Relaxed structures: C2/m NbAs2(001) on Cmc21 ZrGeTe4(010)

8 cells of NbAs2(001) on 3 of ZrGeTe4(010), with [120] along [10-1]; the film is strained by +4.1% and +0.2% in the plane and −1.3% along its normal. The learned potential PET-MAD placed the film on the substrate, for up to three pairs of terminations. DFT then relaxed up to 6 Å on each side of the interface, with the rest of the substrate held and the rest of the film rigid, and the same atoms of each slab alone.

The interface (64 As, 18 Ge, 32 Nb, 72 Te and 18 Zr atoms), relaxed in r2SCAN+rVV10:
204
Lattice="3.9951 11.0912 0 -11.9854 0 0 0 0 50.4" pbc="T T F"
Te -7.984 10.726 6.827
Te -3.989 10.726 6.827
Te 0.006 10.726 6.827
Te -7.988 2.08 8.065
Te -3.993 2.08 8.065
Te 0.002 2.08 8.065
Te -5.997 8.044 8.422
Te -2.002 8.044 8.422
Te 1.993 8.044 8.422
Zr -9.986 0.023 8.948
Zr -5.991 0.023 8.948
Zr -1.996 0.023 8.948
Te -9.989 4.697 10.067
Te -5.994 4.697 10.067
Te -1.999 4.697 10.067
Ge -7.992 7.691 10.183
Ge -3.997 7.691 10.183
Ge -0.002 7.691 10.183
Ge -9.988 2.131 10.867
Ge -5.993 2.131 10.867
Ge -1.998 2.131 10.867
Te -7.987 10.258 10.986
Te -3.992 10.258 10.986
Te 0.003 10.258 10.986
Zr -7.99 5.552 12.093
Zr -3.995 5.552 12.093
Zr 0 5.552 12.093
Te -7.99 2.52 12.611
Te -3.995 2.52 12.611
Te 0 2.52 12.611
Te -5.993 7.613 12.943
Te -1.998 7.613 12.943
Te 1.998 7.613 12.943
Te -9.988 5.219 14.276
Te -5.993 5.219 14.276
Te -1.998 5.219 14.276
Te -5.993 10.764 14.869
Te -1.998 10.764 14.869
Te 1.998 10.764 14.869
Te -9.988 2.068 16.202
Te -5.993 2.068 16.202
Te -1.998 2.068 16.202
Te -7.99 8.065 16.535
Te -3.995 8.065 16.535
Te 0 8.065 16.535
Zr -7.99 0.006 17.053
Zr -3.995 0.006 17.053
Zr 0 0.006 17.053
Te -7.99 4.695 18.186
Te -3.995 4.695 18.186
Te 0 4.695 18.186
Ge -5.993 7.665 18.285
Ge -1.998 7.665 18.285
Ge 1.998 7.665 18.285
Ge -7.99 2.119 18.988
Ge -3.995 2.119 18.988
Ge 0 2.119 18.988
Te -5.993 10.241 19.087
Te -1.998 10.241 19.087
Te 1.998 10.241 19.087
Zr -5.993 5.552 20.22
Zr -1.998 5.552 20.22
Zr 1.998 5.552 20.22
Te -9.988 2.52 20.738
Te -5.993 2.52 20.738
Te -1.998 2.52 20.738
Te -7.99 7.613 21.071
Te -3.995 7.613 21.071
Te 0 7.613 21.071
Te -7.99 5.219 22.404
Te -3.995 5.219 22.404
Te 0 5.219 22.404
Te -7.99 10.764 22.997
Te -3.995 10.764 22.997
Te 0 10.764 22.997
Te -7.99 2.068 24.33
Te -3.995 2.068 24.33
Te 0 2.068 24.33
Te -5.993 8.065 24.662
Te -1.998 8.065 24.662
Te 1.998 8.065 24.662
Zr -5.991 0.001 25.107
Zr -10.024 0 25.179
Zr -1.983 0.01 25.16
Te -5.819 4.737 26.167
Te -1.905 4.808 26.415
Ge -7.973 7.625 26.437
Ge -0.021 7.691 26.413
Ge -4.015 7.74 26.466
Te -10.056 4.685 26.727
Ge -5.512 2.163 26.961
Te 0.019 10.279 27.063
Ge -9.955 1.993 27.221
Te -8.032 10.192 27.152
Te -3.964 10.317 27.179
Ge -2.761 2.37 27.346
Zr -7.576 5.381 28.358
Zr -3.93 5.607 28.362
Te -7.765 2.343 28.632
Zr -0.102 5.859 28.627
Te -5.933 7.691 29.306
Te -2.27 7.61 29.532
Te -11.336 1.226 29.712
Te 1.508 8.225 29.737
Te -1.829 3.85 29.827
Te -5.543 3.961 30.016
Te -1.011 11.022 30.094
Te -9.562 4.84 30.354
Nb -4.164 8.228 31.742
Nb -0.088 2.996 31.891
Nb -2.099 5.84 31.911
Nb 0.798 9.965 31.891
Nb -10.225 0.247 31.988
Nb -5.075 1.737 32.046
Nb -9.177 7.124 31.957
Nb -7.295 4.32 32.089
As -3.624 10.913 32.319
As -2.438 1.405 32.534
As -6.516 6.859 32.511
As -8.481 9.72 32.452
As -9.45 2.689 32.603
As 0.499 5.605 32.604
As -1.416 8.356 32.605
As -4.308 4.231 32.668
As -5.647 9.479 33.844
As -1.661 4.02 33.923
As -3.657 6.797 33.932
As 1.297 8.185 33.92
As 0.327 1.236 33.963
As -6.663 2.59 34.007
As -0.656 10.968 33.965
As -8.683 5.42 34.072
Nb -7.981 7.968 34.541
Nb -2.982 9.347 34.504
Nb 2.025 10.746 34.546
Nb -8.952 0.971 34.578
Nb -3.907 2.398 34.612
Nb 1.018 3.807 34.555
Nb -5.965 5.203 34.573
Nb -0.991 6.586 34.592
As -7.237 0.118 36.417
As -2.229 1.522 36.44
As -9.243 2.889 36.418
As -4.245 4.313 36.449
As 0.731 5.695 36.437
As -6.265 7.093 36.419
As -1.282 8.493 36.43
As -8.252 9.846 36.421
As -10.193 0.174 36.798
As -5.199 1.561 36.798
As -0.205 2.947 36.798
As -7.197 4.333 36.798
As -2.203 5.72 36.798
As -9.194 7.106 36.798
As -4.201 8.493 36.798
As 0.793 9.879 36.798
Nb -3.473 0.668 38.653
Nb -10.465 2.054 38.653
Nb -5.471 3.441 38.653
Nb -0.477 4.827 38.653
Nb -7.468 6.214 38.653
Nb -2.474 7.6 38.653
Nb 2.52 8.986 38.653
Nb -4.472 10.373 38.653
As -0.76 0.492 39.18
As -7.752 1.879 39.18
As -2.758 3.265 39.18
As -9.749 4.652 39.18
As -4.755 6.038 39.18
As 0.238 7.424 39.18
As -6.753 8.811 39.18
As -1.759 10.197 39.18
As -9.826 0.414 40.769
As -4.832 1.801 40.769
As 0.162 3.187 40.769
As -6.83 4.573 40.769
As -1.836 5.96 40.769
As -8.827 7.346 40.769
As -3.833 8.733 40.769
As 1.161 10.119 40.769
Nb -7.12 0.23 41.233
Nb -2.126 1.617 41.233
Nb -9.118 3.003 41.233
Nb -4.124 4.389 41.233
Nb 0.87 5.776 41.233
Nb -6.122 7.162 41.233
Nb -1.127 8.549 41.233
Nb -8.119 9.935 41.233
As -0.491 0.688 43.279
As -7.482 2.075 43.279
As -2.488 3.461 43.279
As -9.48 4.848 43.279
As -4.486 6.234 43.279
As 0.508 7.62 43.279
As -6.483 9.007 43.279
As -1.489 10.393 43.279
As -2.87 1.084 43.692
As -9.861 2.471 43.692
As -4.868 3.857 43.692
As 0.126 5.244 43.692
As -6.865 6.63 43.692
As -1.871 8.016 43.692
As 3.123 9.403 43.692
As -3.869 10.789 43.692

The strained slab of C2/m NbAs2(001) alone (64 As and 32 Nb atoms), relaxed in r2SCAN+rVV10:
96
Lattice="3.9951 11.0912 0 -11.9854 0 0 0 0 25.6" pbc="T T F"
As -3.225 0.821 7.072
As -10.216 2.207 7.072
As -5.222 3.593 7.072
As -0.228 4.98 7.072
As -7.22 6.366 7.072
As -2.226 7.753 7.072
As 2.768 9.139 7.072
As -4.223 10.525 7.072
Nb -6.065 0.916 7.401
Nb -1.071 2.302 7.401
Nb -8.063 3.689 7.401
Nb -3.069 5.075 7.401
Nb 1.925 6.461 7.401
Nb -5.067 7.848 7.401
Nb -0.073 9.234 7.401
Nb -7.064 10.62 7.401
As 0.241 1.139 9.214
As -6.75 2.525 9.214
As -1.756 3.912 9.214
As -8.748 5.298 9.214
As -3.754 6.685 9.214
As 1.24 8.071 9.214
As -5.752 9.457 9.214
As -0.758 10.844 9.214
Nb -8.976 0.996 9.329
Nb -3.983 2.383 9.329
Nb 1.011 3.769 9.329
Nb -5.98 5.156 9.329
Nb -0.986 6.542 9.329
Nb -7.978 7.928 9.329
Nb -2.984 9.315 9.329
Nb 2.01 10.701 9.329
As -7.328 0.068 11.248
As -2.334 1.455 11.248
As -9.325 2.841 11.248
As -4.332 4.227 11.248
As 0.662 5.614 11.248
As -6.329 7 11.248
As -1.335 8.387 11.248
As -8.327 9.773 11.248
As -10.23 0.132 11.653
As -5.237 1.518 11.653
As -0.243 2.905 11.653
As -7.234 4.291 11.653
As -2.24 5.678 11.653
As -9.232 7.064 11.653
As -4.238 8.45 11.653
As 0.756 9.837 11.653
Nb -3.51 0.626 13.508
Nb -10.502 2.012 13.508
Nb -5.508 3.399 13.508
Nb -0.514 4.785 13.508
Nb -7.505 6.171 13.508
Nb -2.511 7.558 13.508
Nb 2.482 8.944 13.508
Nb -4.509 10.331 13.508
As -0.798 0.45 14.035
As -7.789 1.837 14.035
As -2.795 3.223 14.035
As -9.787 4.609 14.035
As -4.793 5.996 14.035
As 0.201 7.382 14.035
As -6.79 8.769 14.035
As -1.796 10.155 14.035
As -9.863 0.372 15.623
As -4.869 1.758 15.623
As 0.125 3.145 15.623
As -6.867 4.531 15.623
As -1.873 5.918 15.623
As -8.864 7.304 15.623
As -3.87 8.691 15.623
As 1.123 10.077 15.623
Nb -7.157 0.188 16.087
Nb -2.163 1.575 16.087
Nb -9.155 2.961 16.087
Nb -4.161 4.347 16.087
Nb 0.833 5.734 16.087
Nb -6.159 7.12 16.087
Nb -1.165 8.507 16.087
Nb -8.156 9.893 16.087
As -0.528 0.646 18.134
As -7.519 2.033 18.134
As -2.525 3.419 18.134
As -9.517 4.805 18.134
As -4.523 6.192 18.134
As 0.471 7.578 18.134
As -6.52 8.965 18.134
As -1.527 10.351 18.134
As -2.907 1.042 18.547
As -9.899 2.429 18.547
As -4.905 3.815 18.547
As 0.089 5.201 18.547
As -6.902 6.588 18.547
As -1.908 7.974 18.547
As 3.086 9.361 18.547
As -3.906 10.747 18.547

The interface (64 As, 18 Ge, 32 Nb, 72 Te and 18 Zr atoms), relaxed in r2SCAN+rVV10:
204
Lattice="3.9951 11.0912 0 -11.9854 0 0 0 0 50.4" pbc="T T F"
Te -7.984 10.726 6.575
Te -3.989 10.726 6.575
Te 0.006 10.726 6.575
Te -7.988 2.08 7.812
Te -3.993 2.08 7.812
Te 0.002 2.08 7.812
Te -5.997 8.044 8.169
Te -2.002 8.044 8.169
Te 1.993 8.044 8.169
Zr -9.986 0.023 8.695
Zr -5.991 0.023 8.695
Zr -1.996 0.023 8.695
Te -9.989 4.697 9.814
Te -5.994 4.697 9.814
Te -1.999 4.697 9.814
Ge -7.992 7.691 9.93
Ge -3.997 7.691 9.93
Ge -0.002 7.691 9.93
Ge -9.988 2.131 10.614
Ge -5.993 2.131 10.614
Ge -1.998 2.131 10.614
Te -7.987 10.258 10.733
Te -3.992 10.258 10.733
Te 0.003 10.258 10.733
Zr -7.99 5.552 11.84
Zr -3.995 5.552 11.84
Zr 0 5.552 11.84
Te -7.99 2.52 12.358
Te -3.995 2.52 12.358
Te 0 2.52 12.358
Te -5.993 7.613 12.69
Te -1.998 7.613 12.69
Te 1.998 7.613 12.69
Te -9.988 5.219 14.024
Te -5.993 5.219 14.024
Te -1.998 5.219 14.024
Te -5.993 10.764 14.617
Te -1.998 10.764 14.617
Te 1.998 10.764 14.617
Te -9.988 2.068 15.95
Te -5.993 2.068 15.95
Te -1.998 2.068 15.95
Te -7.99 8.065 16.282
Te -3.995 8.065 16.282
Te 0 8.065 16.282
Zr -7.99 0.006 16.8
Zr -3.995 0.006 16.8
Zr 0 0.006 16.8
Te -7.99 4.695 17.934
Te -3.995 4.695 17.934
Te 0 4.695 17.934
Ge -5.993 7.665 18.033
Ge -1.998 7.665 18.033
Ge 1.998 7.665 18.033
Ge -7.99 2.119 18.735
Ge -3.995 2.119 18.735
Ge 0 2.119 18.735
Te -5.993 10.241 18.834
Te -1.998 10.241 18.834
Te 1.998 10.241 18.834
Zr -5.993 5.552 19.967
Zr -1.998 5.552 19.967
Zr 1.998 5.552 19.967
Te -9.988 2.52 20.486
Te -5.993 2.52 20.486
Te -1.998 2.52 20.486
Te -7.99 7.613 20.818
Te -3.995 7.613 20.818
Te 0 7.613 20.818
Te -7.99 5.219 22.151
Te -3.995 5.219 22.151
Te 0 5.219 22.151
Te -7.99 10.764 22.744
Te -3.995 10.764 22.744
Te 0 10.764 22.744
Te -7.99 2.068 24.077
Te -3.995 2.068 24.077
Te 0 2.068 24.077
Te -5.993 8.065 24.41
Te -1.998 8.065 24.41
Te 1.998 8.065 24.41
Zr -10.001 0.003 24.921
Zr -5.988 0 24.919
Zr 2.004 11.079 24.894
Te -6.017 4.717 26.15
Te -1.947 4.753 26.102
Ge -7.957 7.684 26.241
Ge -4.021 7.7 26.174
Ge 0.015 7.686 26.183
Te -9.936 4.75 26.286
Ge -2.049 2.131 26.728
Ge -10.002 2.129 26.86
Ge -6.022 2.119 26.878
Te -7.988 10.27 26.948
Te -4.001 10.273 26.938
Te 0.013 10.276 26.939
Zr -4.017 5.55 28.115
Zr -0.029 5.489 28.238
Zr -7.897 5.515 28.369
Te -0.126 2.403 28.558
Te -3.936 2.457 28.563
Te -8.034 2.437 28.653
Te -1.99 7.747 28.654
Te 1.993 7.567 28.84
Te -5.94 7.611 28.949
Te -5.65 4.674 30.405
Te -2.056 5.396 30.381
Te -10.433 4.026 30.689
As 2.687 8.534 31.245
As -8.303 5.484 31.263
As -4.72 9.752 31.29
As -0.089 10.772 31.298
As -6.298 2.289 31.483
As -1.343 8.473 31.54
As -11.722 0.636 31.787
As -1.816 3.181 31.845
Nb -9.466 0.233 33.142
Nb -4.364 1.671 33.12
Nb 0.474 2.974 33.136
Nb -6.478 4.43 33.112
Nb -1.446 5.777 33.115
Nb -3.429 8.69 33.14
Nb 1.623 10.025 33.099
Nb -8.444 7.232 33.181
As -8.754 2.841 33.672
As -3.72 4.255 33.706
As 1.217 5.647 33.691
As -5.722 7.039 33.67
As -6.687 0.124 33.778
As -1.737 1.405 33.818
As -7.719 9.818 33.75
As -0.583 8.501 33.927
As -5.902 2.73 35.144
As -2.906 6.875 35.114
As -10.885 1.343 35.23
As -0.914 4.123 35.195
As -7.887 5.478 35.188
As 2.082 8.256 35.181
As -4.904 9.695 35.208
As 0.069 11.053 35.158
Nb -8.19 1.157 35.771
Nb -3.222 2.551 35.801
Nb -10.197 3.921 35.762
Nb -5.208 5.312 35.766
Nb -0.216 6.664 35.788
Nb -7.165 8.069 35.802
Nb -2.235 9.478 35.789
Nb 2.78 10.814 35.822
As -6.474 0.257 37.639
As -1.48 1.643 37.639
As -8.472 3.029 37.639
As -3.478 4.416 37.639
As 1.516 5.802 37.639
As -5.475 7.189 37.639
As -0.481 8.575 37.639
As -7.473 9.961 37.639
As -9.467 0.286 38
As -4.473 1.673 38
As 0.521 3.059 38
As -6.47 4.446 38
As -1.476 5.832 38
As -8.468 7.218 38
As -3.474 8.605 38
As 1.52 9.991 38
Nb -2.743 0.791 39.846
Nb -9.735 2.177 39.846
Nb -4.741 3.563 39.846
Nb 0.253 4.95 39.846
Nb -6.738 6.336 39.846
Nb -1.744 7.722 39.846
Nb 3.25 9.109 39.846
Nb -3.742 10.495 39.846
As -0.033 0.613 40.391
As -7.025 1.999 40.391
As -2.031 3.386 40.391
As -9.022 4.772 40.391
As -4.028 6.159 40.391
As 0.966 7.545 40.391
As -6.026 8.931 40.391
As -1.032 10.318 40.391
As -9.089 0.526 41.992
As -4.095 1.912 41.992
As 0.899 3.298 41.992
As -6.093 4.685 41.992
As -1.099 6.071 41.992
As -8.09 7.458 41.992
As -3.096 8.844 41.992
As 1.897 10.23 41.992
Nb -6.396 0.357 42.458
Nb -1.402 1.743 42.458
Nb -8.394 3.129 42.458
Nb -3.4 4.516 42.458
Nb 1.594 5.902 42.458
Nb -5.397 7.289 42.458
Nb -0.403 8.675 42.458
Nb -7.395 10.061 42.458
As -11.249 1.222 43.881
As -6.255 2.608 43.881
As -1.261 3.995 43.881
As -8.252 5.381 43.881
As -3.259 6.768 43.881
As 1.735 8.154 43.881
As -5.256 9.54 43.881
As -0.262 10.927 43.881

The strained slab of C2/m NbAs2(001) alone (64 As and 32 Nb atoms), relaxed in r2SCAN+rVV10:
96
Lattice="3.9951 11.0912 0 -11.9854 0 0 0 0 25.6" pbc="T T F"
As -11.056 1.143 6.573
As -6.021 2.447 6.585
As -3.066 6.689 6.573
As 1.969 7.992 6.585
As -2.552 0.689 6.748
As -6.548 6.235 6.748
As 0.389 4.998 6.761
As -3.607 10.544 6.761
Nb -9.482 0.272 8.276
Nb -4.37 1.696 8.269
Nb 0.729 2.946 8.264
Nb -6.34 4.236 8.295
Nb -1.492 5.818 8.276
Nb -8.365 7.242 8.269
Nb -3.266 8.491 8.264
Nb 1.65 9.781 8.295
As -1.51 1.496 8.934
As -8.636 2.786 8.889
As -3.651 4.191 8.909
As -5.505 7.042 8.934
As -0.646 8.331 8.889
As -7.646 9.736 8.909
As -6.505 0.127 8.956
As 1.485 5.673 8.956
As -0.824 4.056 10.307
As -7.809 5.425 10.309
As -4.82 9.602 10.307
As 0.181 10.97 10.309
As -10.814 1.299 10.417
As -5.792 2.643 10.423
As -2.824 6.844 10.417
As 2.199 8.188 10.423
Nb -8.125 1.086 10.911
Nb -3.135 2.462 10.924
Nb -10.115 3.836 10.922
Nb -5.112 5.227 10.912
Nb -0.134 6.631 10.911
Nb -7.13 8.007 10.924
Nb -2.124 9.382 10.922
Nb 2.878 10.772 10.912
As -6.388 0.191 12.784
As -1.394 1.577 12.784
As -8.385 2.964 12.784
As -3.391 4.35 12.784
As 1.603 5.736 12.784
As -5.389 7.123 12.784
As -0.395 8.509 12.784
As -7.386 9.896 12.784
As -9.38 0.221 13.145
As -4.386 1.607 13.145
As 0.608 2.993 13.145
As -6.384 4.38 13.145
As -1.39 5.766 13.145
As -8.381 7.153 13.145
As -3.387 8.539 13.145
As 1.607 9.925 13.145
Nb -2.657 0.725 14.991
Nb -9.648 2.111 14.991
Nb -4.654 3.497 14.991
Nb 0.34 4.884 14.991
Nb -6.652 6.27 14.991
Nb -1.658 7.657 14.991
Nb -8.649 9.043 14.991
Nb -3.655 10.429 14.991
As 0.053 0.547 15.536
As -6.938 1.934 15.536
As -1.944 3.32 15.536
As -8.936 4.706 15.536
As -3.942 6.093 15.536
As 1.052 7.479 15.536
As -5.939 8.866 15.536
As -0.946 10.252 15.536
As -9.003 0.46 17.137
As -4.009 1.846 17.137
As 0.985 3.233 17.137
As -6.006 4.619 17.137
As -1.012 6.005 17.137
As -8.004 7.392 17.137
As -3.01 8.778 17.137
As 1.984 10.165 17.137
Nb -6.309 0.291 17.603
Nb -1.316 1.677 17.603
Nb -8.307 3.064 17.603
Nb -3.313 4.45 17.603
Nb 1.681 5.836 17.603
Nb -5.311 7.223 17.603
Nb -0.317 8.609 17.603
Nb -7.308 9.996 17.603
As -11.162 1.156 19.026
As -6.168 2.543 19.026
As -1.174 3.929 19.026
As -8.166 5.316 19.026
As -3.172 6.702 19.026
As 1.822 8.088 19.026
As -5.17 9.475 19.026
As -0.176 10.861 19.026

The interface (64 As, 18 Ge, 32 Nb, 72 Te and 18 Zr atoms), relaxed in r2SCAN+rVV10:
204
Lattice="3.9951 11.0912 0 -11.9854 0 0 0 0 50.4" pbc="T T F"
Te -7.984 10.726 6.598
Te -3.989 10.726 6.598
Te 0.006 10.726 6.598
Te -7.988 2.08 7.836
Te -3.993 2.08 7.836
Te 0.002 2.08 7.836
Te -5.997 8.044 8.193
Te -2.002 8.044 8.193
Te 1.993 8.044 8.193
Zr -9.986 0.023 8.719
Zr -5.991 0.023 8.719
Zr -1.996 0.023 8.719
Te -9.989 4.697 9.838
Te -5.994 4.697 9.838
Te -1.999 4.697 9.838
Ge -7.992 7.691 9.954
Ge -3.997 7.691 9.954
Ge -0.002 7.691 9.954
Ge -9.988 2.131 10.638
Ge -5.993 2.131 10.638
Ge -1.998 2.131 10.638
Te -7.987 10.258 10.757
Te -3.992 10.258 10.757
Te 0.003 10.258 10.757
Zr -7.99 5.552 11.864
Zr -3.995 5.552 11.864
Zr 0 5.552 11.864
Te -7.99 2.52 12.382
Te -3.995 2.52 12.382
Te 0 2.52 12.382
Te -5.993 7.613 12.714
Te -1.998 7.613 12.714
Te 1.998 7.613 12.714
Te -9.988 5.219 14.047
Te -5.993 5.219 14.047
Te -1.998 5.219 14.047
Te -5.993 10.764 14.64
Te -1.998 10.764 14.64
Te 1.998 10.764 14.64
Te -9.988 2.068 15.974
Te -5.993 2.068 15.974
Te -1.998 2.068 15.974
Te -7.99 8.065 16.306
Te -3.995 8.065 16.306
Te 0 8.065 16.306
Zr -7.99 0.006 16.824
Zr -3.995 0.006 16.824
Zr 0 0.006 16.824
Te -7.99 4.695 17.958
Te -3.995 4.695 17.958
Te 0 4.695 17.958
Ge -5.993 7.665 18.056
Ge -1.998 7.665 18.056
Ge 1.998 7.665 18.056
Ge -7.99 2.119 18.759
Ge -3.995 2.119 18.759
Ge 0 2.119 18.759
Te -5.993 10.241 18.858
Te -1.998 10.241 18.858
Te 1.998 10.241 18.858
Zr -5.993 5.552 19.991
Zr -1.998 5.552 19.991
Zr 1.998 5.552 19.991
Te -9.988 2.52 20.51
Te -5.993 2.52 20.51
Te -1.998 2.52 20.51
Te -7.99 7.613 20.842
Te -3.995 7.613 20.842
Te 0 7.613 20.842
Te -7.99 5.219 22.175
Te -3.995 5.219 22.175
Te 0 5.219 22.175
Te -7.99 10.764 22.768
Te -3.995 10.764 22.768
Te 0 10.764 22.768
Te -7.99 2.068 24.101
Te -3.995 2.068 24.101
Te 0 2.068 24.101
Te -5.993 8.065 24.434
Te -1.998 8.065 24.434
Te 1.998 8.065 24.434
Zr -9.993 0.003 24.943
Zr -1.993 0.006 24.946
Zr -5.994 0.006 24.961
Te -10.019 4.689 26.027
Te -5.96 4.686 26.089
Te -2.012 4.704 26.083
Ge -7.986 7.68 26.17
Ge -3.996 7.673 26.194
Ge -0.004 7.681 26.182
Ge -10.018 2.125 26.876
Ge -5.986 2.125 26.929
Ge -1.993 2.125 26.882
Te -7.981 10.248 26.985
Te -4.006 10.249 26.982
Te 0.01 10.256 26.976
Zr -8.03 5.535 28.033
Zr -3.975 5.536 28.126
Zr -0.011 5.572 28.082
Te -8.036 2.475 28.651
Te -3.946 2.497 28.683
Te -0.015 2.531 28.651
Te -1.997 7.649 28.804
Te 2 7.655 28.817
Te -6.014 7.515 29.058
Te -6.104 5 30.192
Te -9.983 5.307 30.219
Te -1.965 5.325 30.451
As -9.89 0.45 32.302
As -3.731 8.625 32.254
As 1.013 10.169 32.257
As -5.027 2.066 32.363
As 0.044 3.357 32.384
As -8.356 7.736 32.392
As -1.713 7.032 32.724
As -1.345 10.713 32.688
As -0.295 0.929 32.758
As 0.67 7.816 32.836
As -6.983 5.804 32.884
As -7.439 2.214 32.993
As -2.462 3.582 32.97
As -4.469 6.409 32.998
As -6.368 9.216 33.002
As -9.704 4.783 33.287
Nb -2.664 5.559 34.742
Nb 2.356 6.935 34.715
Nb 0.329 9.727 34.749
Nb -10.671 0.005 34.793
Nb -5.713 1.388 34.794
Nb -0.711 2.761 34.786
Nb -7.683 4.142 34.772
Nb -4.641 8.326 34.807
As -2.973 1.205 35.329
As -9.986 2.593 35.346
As -4.965 3.976 35.345
As 0.019 5.354 35.341
As 3.036 9.553 35.343
As -3.966 10.916 35.341
As -6.873 6.804 35.441
As -1.921 8.162 35.363
As -0.147 1.066 36.84
As -7.129 2.45 36.845
As -2.14 3.848 36.821
As -9.137 5.232 36.82
As -4.128 6.597 36.822
As 0.871 7.994 36.79
As -6.135 9.389 36.85
As -1.132 10.764 36.832
Nb -9.432 0.876 37.399
Nb -4.438 2.262 37.399
Nb 0.555 3.648 37.399
Nb -6.436 5.035 37.399
Nb -1.442 6.421 37.399
Nb -8.434 7.808 37.399
Nb -3.44 9.194 37.399
Nb 1.554 10.58 37.399
As -2.712 1.369 39.255
As -9.703 2.756 39.255
As -4.709 4.142 39.255
As 0.285 5.528 39.255
As -6.707 6.915 39.255
As -1.713 8.301 39.255
As 3.281 9.688 39.255
As -3.711 11.074 39.255
As -10.636 0.025 39.644
As -5.642 1.412 39.644
As -0.649 2.798 39.644
As -7.64 4.185 39.644
As -2.646 5.571 39.644
As 2.348 6.957 39.644
As -4.644 8.344 39.644
As 0.35 9.73 39.644
Nb -3.965 0.5 41.561
Nb -10.956 1.887 41.561
Nb -5.962 3.273 41.561
Nb -0.968 4.66 41.561
Nb -7.96 6.046 41.561
Nb -2.966 7.433 41.561
Nb 2.028 8.819 41.561
Nb -4.963 10.205 41.561
As -1.184 0.365 41.71
As -8.176 1.751 41.71
As -3.182 3.138 41.71
As -10.174 4.524 41.71
As -5.18 5.91 41.71
As -0.186 7.297 41.71
As -7.177 8.683 41.71
As -2.183 10.069 41.71
Nb -7.017 0.481 43.58
Nb -2.023 1.868 43.58
Nb -9.015 3.254 43.58
Nb -4.021 4.641 43.58
Nb 0.973 6.027 43.58
Nb -6.019 7.413 43.58
Nb -1.025 8.8 43.58
Nb -8.016 10.186 43.58
As -9.83 0.596 43.853
As -4.836 1.982 43.853
As 0.158 3.368 43.853
As -6.834 4.755 43.853
As -1.84 6.141 43.853
As -8.831 7.528 43.853
As -3.837 8.914 43.853
As 1.157 10.3 43.853

The strained slab of C2/m NbAs2(001) alone (64 As and 32 Nb atoms), relaxed in r2SCAN+rVV10:
96
Lattice="3.9951 11.0912 0 -11.9854 0 0 0 0 25.6" pbc="T T F"
As -9.975 0.537 7.033
As -4.982 1.924 7.033
As 0.013 3.31 7.033
As -6.979 4.697 7.033
As -1.985 6.083 7.033
As -8.976 7.469 7.033
As -3.982 8.856 7.033
As 1.012 10.242 7.033
As -0.377 0.925 7.547
As -7.369 2.312 7.546
As -2.375 3.698 7.547
As -9.366 5.084 7.546
As -4.372 6.471 7.546
As 0.622 7.857 7.547
As -6.37 9.243 7.546
As -1.376 10.63 7.547
Nb -10.653 0.048 9.487
Nb -5.66 1.435 9.487
Nb -0.666 2.821 9.487
Nb -7.657 4.207 9.487
Nb -2.663 5.594 9.487
Nb 2.331 6.98 9.487
Nb -4.661 8.367 9.487
Nb 0.333 9.753 9.487
As -2.948 1.253 10.022
As -9.94 2.639 10.022
As -4.946 4.026 10.022
As 0.048 5.412 10.022
As -6.943 6.798 10.022
As -1.95 8.185 10.022
As 3.044 9.571 10.022
As -3.947 10.957 10.022
As -0.116 1.116 11.544
As -7.108 2.503 11.544
As -2.114 3.889 11.544
As -9.105 5.275 11.544
As -4.112 6.662 11.544
As 0.882 8.048 11.544
As -6.109 9.434 11.544
As -1.115 10.821 11.544
Nb -9.409 0.925 12.089
Nb -4.415 2.312 12.089
Nb 0.579 3.698 12.089
Nb -6.413 5.085 12.089
Nb -1.419 6.471 12.089
Nb -8.411 7.857 12.089
Nb -3.417 9.244 12.089
Nb 1.577 10.63 12.089
As -7.683 0.033 13.945
As -2.689 1.419 13.945
As -9.68 2.805 13.945
As -4.686 4.192 13.945
As 0.308 5.578 13.945
As -6.684 6.965 13.945
As -1.69 8.351 13.945
As 3.304 9.737 13.945
As -10.613 0.075 14.334
As -5.619 1.462 14.334
As -0.625 2.848 14.334
As -7.617 4.234 14.334
As -2.623 5.621 14.334
As 2.371 7.007 14.334
As -4.62 8.394 14.334
As 0.373 9.78 14.334
Nb -3.942 0.55 16.251
Nb -10.933 1.937 16.251
Nb -5.939 3.323 16.251
Nb -0.945 4.71 16.251
Nb -7.937 6.096 16.251
Nb -2.943 7.482 16.251
Nb 2.051 8.869 16.251
Nb -4.94 10.255 16.251
As -1.161 0.415 16.399
As -8.153 1.801 16.399
As -3.159 3.187 16.399
As -10.15 4.574 16.399
As -5.157 5.96 16.399
As -0.163 7.346 16.399
As -7.154 8.733 16.399
As -2.16 10.119 16.399
Nb -6.994 0.531 18.27
Nb -2 1.918 18.27
Nb -8.992 3.304 18.27
Nb -3.998 4.69 18.27
Nb 0.996 6.077 18.27
Nb -5.995 7.463 18.27
Nb -1.001 8.85 18.27
Nb -7.993 10.236 18.27
As -9.807 0.645 18.543
As -4.813 2.032 18.543
As 0.181 3.418 18.543
As -6.811 4.805 18.543
As -1.817 6.191 18.543
As -8.808 7.577 18.543
As -3.814 8.964 18.543
As 1.18 10.35 18.543
